Computed properties of BaHSeCl (P63mc)

This crystal was built from BaHSI (P63mc; itself a constructed crystal) by replacing I by Cl, then replacing S by Se.

Method
r2SCAN: meta-GGA DFT (our DFT code), gave the structure
HSE06: hybrid DFT (VASP), at the r2SCAN geometry
PBEsol: plane-wave DFT (Quantum ESPRESSO), relaxed for itself

Computing times, on virtual CPUs of a shared Intel Xeon server
Method | k-points | One run
r2SCAN (our DFT code) | 6×6×3 | 54 s on 1 CPU
PBEsol (Quantum ESPRESSO) | 6×6×3 | not given
r2SCAN+D4 (our DFT code) | 6×6×3 | 36 s on 1 CPU
MS-PBEl (VASP) | 6×6×3 | not given
HSE06 (VASP) | 3×3×2 | not given
CAM-B3LYP+SOC (our DFT code) | 3×3×2 | 3.6 min on 2 CPUs
One run is the wall time to compute the 8-atom cell from scratch, at fixed geometry with those k-points, plus any analysis of its bands, orbitals and charges, which differs between methods.

Structure
The crystal is hexagonal (P63mc). Its primitive cell in extended XYZ format, in Å:
8
Lattice="5.4118 0 0 -2.7059 4.6868 0 0 0 8.2274" pbc="T T T"
H 0 0 2.053
H 0 0 6.167
Se 0 0 0.591
Se 0 0 4.705
Cl 0 3.125 2.549
Cl 2.706 1.562 6.662
Ba 0 3.125 7.62
Ba 2.706 1.562 3.507

Stability
At 0 K, r2SCAN finds no imaginary vibration at the zone centre, though PBEsol finds it unstable, with imaginary vibration at the zone centre (down to 208i cm⁻¹).

Properties
Property | Method and value
Band gap (eV) | r2SCAN gives 3.21, HSE06 gives 3.93, PBEsol gives 2.37
Formation energy (eV/atom) | r2SCAN gives −1.653, PBEsol gives −1.455
Volume per atom (Å³) | r2SCAN gives 26.08, PBEsol gives 23.86
Mean static permittivity | r2SCAN gives 9.9

In r2SCAN the gap is indirect; the valence edge is mainly Se p and Cl p; the conduction edge is mainly H s and Se p. CAM-B3LYP typically makes a semiconductor's gap 2.5 eV too wide. The hybrid CAM-B3LYP+SOC in our DFT code disagrees on the band gap, giving 6.78 eV. MS-PBEl in the program VASP disagrees on the volume per atom, giving 29.62 Å³. LDA in our DFT code has no result, as it relaxes the parent to another structure.